Relaxed structures from a DFT study of Zr on Mo's site beside a vacancy of Te in free-standing monolayer 2H-MoTe2

They can include metastable forms and reference structures, such as a clean host or a free molecule. Learned potentials proposed many of the starting structures, and made any amorphous part.

A slab (Mo35Te71Zr, charge -1, net moment 1 μB), relaxed in rev-vdW-DF2:
107
Lattice="21.2289 0 0 -10.6145 18.3848 0 0 0 20" pbc="T T F"
Te 0 2.13 7.982
Te -1.79 5.118 8.249
Te 1.791 5.118 8.249
Te 3.512 2.066 8.31
Te 17.718 2.066 8.311
Te -3.546 8.177 8.342
Te 0 8.197 8.313
Te 3.546 8.177 8.342
Te -1.771 11.248 8.35
Te 1.772 11.248 8.35
Te -7.057 14.279 8.348
Te 7.057 14.28 8.349
Te -8.818 17.337 8.322
Te 8.819 17.338 8.323
Te 7.069 2.047 8.372
Te 10.615 2.048 8.393
Te 14.16 2.048 8.372
Te 5.312 5.108 8.354
Te 8.846 5.105 8.389
Te 12.383 5.105 8.389
Te 15.917 5.107 8.354
Te 7.08 8.169 8.38
Te 10.615 8.169 8.399
Te 14.149 8.169 8.38
Te -5.308 11.233 8.381
Te 5.308 11.233 8.381
Te 8.847 11.236 8.388
Te 12.382 11.236 8.389
Te -3.536 14.305 8.371
Te 0 14.308 8.368
Te 3.536 14.305 8.371
Te 10.614 14.319 8.408
Te -5.292 17.365 8.355
Te -1.762 17.369 8.365
Te 1.763 17.369 8.366
Te 5.293 17.365 8.357
Mo -1.607 3.069 9.988
Mo 1.607 3.069 9.988
Mo 3.547 0.029 10.126
Mo 17.684 0.03 10.127
Zr 0.001 0.285 10.132
Mo -3.515 6.121 10.132
Mo 0 6.102 10.059
Mo 3.516 6.121 10.132
Mo -1.769 9.193 10.143
Mo 1.77 9.193 10.143
Mo 14.144 -0.001 10.174
Mo 5.268 3.07 10.151
Mo 8.831 3.063 10.194
Mo 12.399 3.063 10.195
Mo 15.961 3.07 10.152
Mo 7.066 6.126 10.186
Mo 10.614 6.123 10.202
Mo 14.163 6.127 10.186
Mo -5.297 9.18 10.179
Mo 5.297 9.18 10.179
Mo 8.836 9.195 10.199
Mo 12.393 9.195 10.199
Mo -7.074 12.264 10.19
Mo -3.528 12.258 10.176
Mo 0 12.253 10.166
Mo 3.528 12.258 10.176
Mo 7.074 12.264 10.191
Mo 10.614 12.253 10.199
Mo -8.772 15.295 10.183
Mo -5.317 15.316 10.175
Mo -1.768 15.33 10.178
Mo 1.769 15.33 10.178
Mo 5.317 15.316 10.175
Mo 8.773 15.297 10.183
Mo -3.529 18.383 10.174
Mo 0 18.378 10.188
Te 3.344 2.079 11.881
Te 17.885 2.079 11.882
Te -1.686 5.015 11.889
Te 1.686 5.015 11.888
Te 0 8.117 11.915
Te 7.022 2.045 11.98
Te 10.615 2.042 11.994
Te 14.207 2.046 11.981
Te 5.262 5.097 11.968
Te 8.83 5.102 12.003
Te 12.399 5.102 12.004
Te 15.967 5.098 11.968
Te -3.506 8.139 11.963
Te 3.507 8.139 11.963
Te 7.058 8.164 11.999
Te 10.615 8.171 12.004
Te 14.171 8.164 12
Te -5.293 11.226 11.984
Te -1.761 11.218 11.973
Te 1.761 11.218 11.973
Te 5.293 11.226 11.984
Te 8.839 11.241 12.007
Te 12.39 11.241 12.007
Te -7.05 14.294 12.018
Te -3.538 14.305 11.982
Te 0 14.295 11.979
Te 3.538 14.305 11.983
Te 7.051 14.295 12.018
Te 10.615 14.336 11.968
Te -8.819 17.393 11.984
Te -5.328 17.391 11.962
Te -1.775 17.367 11.995
Te 1.775 17.367 11.995
Te 5.329 17.391 11.962
Te 8.821 17.394 11.985

A slab (Mo35Te71Zr, charge -2), relaxed in rev-vdW-DF2:
107
Lattice="21.2289 0 0 -10.6145 18.3848 0 0 0 20" pbc="T T F"
Te 0 2.141 7.994
Te -1.789 5.13 8.244
Te 1.79 5.131 8.242
Te 3.499 2.06 8.315
Te 17.729 2.059 8.316
Te -3.544 8.18 8.344
Te 0 8.204 8.311
Te 3.544 8.181 8.343
Te -8.817 17.324 8.276
Te 8.817 17.324 8.276
Te -5.293 17.36 8.343
Te 5.293 17.36 8.344
Te 7.066 2.047 8.368
Te 10.615 2.047 8.391
Te 14.163 2.047 8.369
Te 5.306 5.107 8.352
Te 8.844 5.105 8.392
Te 12.386 5.105 8.393
Te 15.923 5.107 8.353
Te 7.077 8.171 8.384
Te 10.615 8.169 8.396
Te 14.153 8.171 8.385
Te -5.303 11.233 8.373
Te 5.303 11.234 8.373
Te 8.844 11.235 8.389
Te 12.385 11.235 8.389
Te -1.771 11.25 8.353
Te 1.771 11.25 8.352
Te -7.065 14.285 8.363
Te -3.535 14.301 8.367
Te 0 14.307 8.365
Te 3.534 14.301 8.367
Te 7.065 14.285 8.363
Te 10.614 14.302 8.378
Te -1.765 17.367 8.369
Te 1.765 17.367 8.369
Mo -1.596 3.095 9.983
Mo 1.596 3.097 9.982
Mo 3.54 0.002 10.113
Mo 17.689 0.002 10.114
Zr 0 0.209 10.085
Mo 5.267 3.069 10.146
Mo 15.962 3.069 10.147
Mo -3.512 6.124 10.133
Mo 0.001 6.115 10.057
Mo 3.512 6.125 10.132
Mo -1.766 9.195 10.144
Mo 1.767 9.195 10.143
Mo 7.076 -0.002 10.169
Mo 14.153 -0.002 10.169
Mo 8.83 3.058 10.192
Mo 12.399 3.058 10.193
Mo 7.059 6.126 10.185
Mo 10.614 6.125 10.202
Mo 14.17 6.125 10.186
Mo -5.291 9.188 10.179
Mo 5.291 9.188 10.179
Mo 8.84 9.191 10.198
Mo 12.389 9.191 10.198
Mo -7.059 12.252 10.187
Mo -3.53 12.257 10.175
Mo 0 12.258 10.166
Mo 3.53 12.257 10.175
Mo 7.059 12.253 10.187
Mo 10.615 12.258 10.191
Mo -8.823 15.302 10.163
Mo -5.302 15.325 10.17
Mo -1.767 15.322 10.176
Mo 1.767 15.322 10.176
Mo 5.302 15.324 10.169
Mo 8.822 15.302 10.163
Mo 0 18.38 10.186
Te 3.328 2.067 11.857
Te 17.9 2.066 11.859
Te -1.682 5.023 11.891
Te 1.683 5.024 11.891
Te 0 8.122 11.916
Te 7.015 2.043 11.976
Te 10.614 2.04 11.993
Te 14.213 2.043 11.977
Te 5.255 5.093 11.965
Te 8.827 5.101 11.998
Te 12.402 5.101 11.998
Te 15.974 5.092 11.966
Te -3.505 8.141 11.963
Te 3.505 8.142 11.962
Te 7.056 8.166 11.994
Te 10.614 8.172 12.006
Te 14.173 8.166 11.995
Te -5.291 11.23 11.99
Te -1.761 11.221 11.971
Te 1.761 11.221 11.971
Te 5.291 11.23 11.99
Te 8.839 11.246 11.998
Te 12.39 11.246 11.998
Te -7.072 14.31 11.985
Te -3.541 14.305 11.982
Te 0 14.296 11.981
Te 3.54 14.305 11.982
Te 7.072 14.31 11.985
Te 10.614 14.331 11.973
Te -8.832 17.394 11.981
Te -5.339 17.391 11.959
Te -1.78 17.366 11.986
Te 1.78 17.366 11.986
Te 5.338 17.39 11.959
Te 8.833 17.394 11.981
